Relaxed structures: Im-3m Li(100) on Pnnm Pd2B(010)

6 cells of Li(100) on 5 of Pd2B(010), with [02-1] along [10-2]; the film is strained by +0.9% and +0.9% in the plane and −1.3% along its normal. The learned potential PET-MAD placed the film on the substrate, for up to three pairs of terminations. DFT then relaxed up to 6 Å on each side of the interface, with the rest of the substrate held and the rest of the film rigid, and the same atoms of each slab alone.

The interface (B25Li42Pd50), relaxed in r2SCAN+rVV10:
117
Lattice="-6.2736 4.7016 0 -3.1368 -9.4032 0 0 0 35.84" pbc="T T F"
Pd -7.844 -5.846 6.803
Pd -4.707 -5.846 6.803
Pd -7.844 -1.144 6.803
Pd -4.707 -1.144 6.803
Pd -1.571 -1.144 6.803
B -3.138 -9.386 7.425
B -6.275 -4.685 7.425
B -3.138 -4.685 7.425
B -6.275 0.017 7.425
B -3.138 0.017 7.425
Pd -4.707 -8.211 8.184
Pd -7.843 -3.51 8.184
Pd -4.707 -3.51 8.184
Pd -1.57 -3.51 8.184
Pd -4.707 1.192 8.184
Pd -6.274 -5.874 9.245
Pd -3.138 -5.874 9.245
Pd -6.274 -1.173 9.245
Pd -3.138 -1.173 9.245
Pd -6.274 3.529 9.245
B -4.708 -7.06 9.986
B -7.845 -2.358 9.986
B -4.708 -2.358 9.986
B -1.571 -2.358 9.986
B -4.708 2.343 9.986
Pd -3.139 -8.209 10.793
Pd -6.276 -3.507 10.793
Pd -3.139 -3.507 10.793
Pd -6.276 1.194 10.793
Pd -3.139 1.194 10.793
Pd -7.842 -5.863 11.758
Pd -4.705 -5.863 11.758
Pd -7.842 -1.161 11.758
Pd -4.705 -1.161 11.758
Pd -1.568 -1.161 11.758
B -6.274 -4.702 12.556
B -3.137 -4.702 12.556
B -6.274 0 12.556
B -3.137 0 12.556
B 0 0 12.556
Pd -7.836 -3.528 13.337
Pd -1.569 -3.531 13.304
Pd -4.708 1.171 13.312
Pd -1.566 1.164 13.333
Pd -4.707 -3.554 13.366
Pd -6.286 -5.88 14.307
Pd -3.116 -5.884 14.311
Pd -6.262 -1.218 14.311
Pd -3.162 -1.237 14.287
Pd -6.27 3.501 14.296
B -4.698 -7.056 15.08
B -7.833 -2.356 15.111
B -4.712 -2.421 15.143
B -1.564 -2.403 15.055
B -4.714 2.329 15.079
Pd -6.271 1.186 15.935
Pd -3.14 1.211 15.895
Pd -3.128 -8.17 15.963
Pd -6.301 -3.412 16.102
Pd -3.093 -3.429 16.077
Pd -4.7 -5.604 16.642
Pd -1.582 -0.996 16.648
Pd -7.827 -5.787 16.799
Pd -7.831 -1.067 16.848
Pd -4.709 -1.031 16.768
B -3.102 -0.051 17.745
B -0.028 -0.079 17.751
B -6.265 -0.036 17.84
B -6.271 -4.767 17.878
B -3.135 -4.764 17.85
Li -5.984 -7.124 18.134
Li -6.538 2.287 18.162
Li -3.41 -7.043 18.287
Li -3.162 -2.262 18.501
Li -6.061 -2.277 18.628
Pd -7.932 -3.976 18.894
Pd -4.609 0.593 18.981
Pd -1.55 0.153 19.142
Pd -4.697 -4.721 19.223
Pd -1.586 -4.269 19.156
Li -4.699 3.149 19.591
Li -2.332 -6.328 20.456
Li -5.317 -7.163 20.579
Li -1.028 -2.023 20.632
Li -5.918 -0.371 20.754
Li -6.632 -4.355 21.027
Li -3.888 -3.05 20.988
Li -3.152 -0.258 21.445
Li -3.144 -8.808 21.609
Li -4.769 2.133 22.176
Li -1.657 -4.124 22.254
Li -4.526 -5.427 22.391
Li -6.343 -2.316 22.604
Li -2.363 -6.325 24.005
Li -7.068 -4.758 24.005
Li -3.932 -3.19 24.005
Li -0.795 -1.623 24.005
Li -5.5 -0.056 24.005
Li -2.363 1.511 24.005
Li -3.149 -8.673 25.667
Li -4.718 -5.538 25.667
Li -1.581 -3.971 25.667
Li -6.286 -2.404 25.667
Li -3.149 -0.837 25.667
Li -4.718 2.298 25.667
Li -2.366 -6.316 27.312
Li -7.071 -4.749 27.312
Li -3.934 -3.181 27.312
Li -0.797 -1.614 27.312
Li -5.502 -0.047 27.312
Li -2.366 1.52 27.312
Li -3.153 -8.665 29.134
Li -4.722 -5.531 29.134
Li -1.585 -3.963 29.134
Li -6.29 -2.396 29.134
Li -3.153 -0.829 29.134
Li -4.722 2.305 29.134

The strained slab of Im-3m Li(100) alone (Li42), relaxed in r2SCAN+rVV10:
42
Lattice="-6.2736 4.7016 0 -3.1368 -9.4032 0 0 0 24" pbc="T T F"
Li -3.162 -8.73 6.869
Li -4.73 -5.595 6.869
Li -1.593 -4.028 6.869
Li -6.299 -2.461 6.869
Li -3.162 -0.894 6.869
Li -4.73 2.241 6.869
Li -2.374 -6.381 8.692
Li -7.08 -4.814 8.692
Li -3.943 -3.246 8.692
Li -0.806 -1.679 8.692
Li -5.511 -0.112 8.692
Li -2.374 1.455 8.692
Li -3.157 -8.737 10.338
Li -4.726 -5.603 10.338
Li -1.589 -4.035 10.338
Li -6.294 -2.468 10.338
Li -3.157 -0.901 10.338
Li -4.726 2.234 10.338
Li -2.372 -6.389 12.002
Li -7.077 -4.822 12.002
Li -3.94 -3.255 12.002
Li -0.803 -1.687 12.002
Li -5.508 -0.12 12.002
Li -2.372 1.447 12.002
Li -3.158 -8.737 13.664
Li -4.726 -5.603 13.664
Li -1.589 -4.035 13.664
Li -6.295 -2.468 13.664
Li -3.158 -0.901 13.664
Li -4.726 2.233 13.664
Li -2.374 -6.38 15.308
Li -7.079 -4.813 15.308
Li -3.942 -3.246 15.308
Li -0.806 -1.678 15.308
Li -5.511 -0.111 15.308
Li -2.374 1.456 15.308
Li -3.162 -8.729 17.131
Li -4.73 -5.595 17.131
Li -1.593 -4.028 17.131
Li -6.299 -2.46 17.131
Li -3.162 -0.893 17.131
Li -4.73 2.241 17.131
